Relaxed structures: ZrN on BAs(001)

The contact is strained to fit the semiconductor's face, in one or more orientations, and the learned potential PET-MAD chose the terminations. DFT then relaxed each cell, with the semiconductor's middle held.

A periodic cell with two interfaces (As44B40N24Zr24), relaxed in r2SCAN:
132
Lattice="6.769 0 0 0 6.769 0 -1.6905 1.6845 40.866" pbc="T T T"
As 0 1.692 0.598
As 3.385 1.692 0.598
As 0 5.077 0.598
As 3.385 5.077 0.598
B 1.692 1.692 1.795
B 5.077 1.692 1.795
B 1.692 5.077 1.795
B 5.077 5.077 1.795
As 1.692 3.385 2.991
As 5.077 3.385 2.991
As 1.692 6.769 2.991
As 5.077 6.769 2.991
B 0 3.384 4.2
B 3.385 3.385 4.182
B 0 6.768 4.2
B 3.385 6.769 4.182
As 0 1.692 5.407
As 3.384 1.692 5.375
As 0 5.076 5.407
As 3.384 5.077 5.375
B 1.715 1.691 6.59
B 5.054 1.691 6.589
B 1.715 5.076 6.59
B 5.053 5.075 6.59
As 1.718 3.383 7.789
As 5.049 3.383 7.789
As 1.718 6.768 7.789
As 5.049 6.768 7.789
B -0.001 3.381 8.918
B -0.001 6.766 8.918
B 3.384 3.383 9.057
B 3.384 6.766 9.057
As -0.001 1.689 10.084
As -0.001 5.073 10.084
As 3.384 1.69 10.291
As 3.383 5.074 10.292
B 1.592 1.689 11.393
B 5.175 1.688 11.394
B 1.591 5.073 11.394
B 5.175 5.073 11.394
As 1.282 3.38 12.576
As 5.485 3.38 12.576
As 1.283 6.765 12.576
As 5.485 6.765 12.576
N 3.383 1.69 15.44
Zr 1.707 3.378 15.409
Zr 5.061 3.381 15.409
N 3.387 5.069 15.44
Zr 1.704 6.766 15.408
Zr 5.059 6.762 15.408
N 0.004 1.689 15.492
N -0.001 5.07 15.492
N 1.687 3.38 17.609
N 5.082 3.38 17.609
N 1.687 6.764 17.606
N 5.082 6.764 17.606
Zr -0.001 1.682 17.672
Zr 3.385 1.683 17.68
Zr 0.001 5.077 17.672
Zr 3.383 5.075 17.68
N 0.001 1.692 19.926
N 3.383 1.69 19.928
Zr 1.693 3.38 19.924
Zr 5.076 3.379 19.924
N -0.002 5.067 19.926
N 3.386 5.068 19.928
Zr 1.692 6.764 19.92
Zr 5.077 6.764 19.92
N 1.696 3.378 22.148
N 5.074 3.381 22.148
N 1.697 6.765 22.15
N 5.072 6.763 22.15
Zr -0.001 1.686 22.156
Zr 3.386 1.688 22.152
Zr 0.001 5.072 22.156
Zr 3.384 5.07 22.152
Zr 1.689 3.381 24.393
Zr 5.081 3.378 24.393
Zr 1.687 6.763 24.401
Zr 5.083 6.764 24.401
N 0.001 1.682 24.468
N 3.385 1.681 24.464
N 0 5.077 24.468
N 3.385 5.077 24.464
N 1.691 3.368 26.632
N 5.08 3.39 26.632
N 1.701 6.778 26.58
N 5.071 6.751 26.58
Zr 0.011 1.705 26.664
Zr 3.375 1.698 26.663
Zr -0.01 5.052 26.664
Zr 3.395 5.06 26.663
As 0.002 1.276 29.493
As 3.387 1.277 29.493
As 0.002 5.479 29.494
As 3.386 5.479 29.494
B 1.694 1.585 30.675
B 5.079 1.585 30.675
B 1.694 5.17 30.675
B 5.079 5.169 30.675
As 1.694 3.377 31.776
As 5.079 3.377 31.776
As 1.694 6.762 31.985
As 5.079 6.762 31.985
B 0.002 3.377 33.009
B 3.386 3.377 33.009
B 0.002 6.762 33.15
B 3.387 6.762 33.149
As 0.002 1.712 34.277
As 3.386 1.712 34.277
As 0.002 5.042 34.277
As 3.386 5.042 34.277
B 1.694 1.705 35.476
B 5.078 1.705 35.476
B 1.694 5.049 35.476
B 5.079 5.049 35.476
As 1.694 3.377 36.685
As 5.079 3.377 36.685
As 1.694 6.761 36.664
As 5.079 6.761 36.664
B 0.002 3.377 37.874
B 3.386 3.377 37.874
B 0.002 6.761 37.874
B 3.386 6.761 37.874
As 0.002 1.684 39.071
As 3.386 1.684 39.071
As 0.002 5.069 39.071
As 3.386 5.069 39.071
B 1.694 1.684 40.268
B 5.079 1.684 40.268
B 1.694 5.069 40.268
B 5.079 5.069 40.268
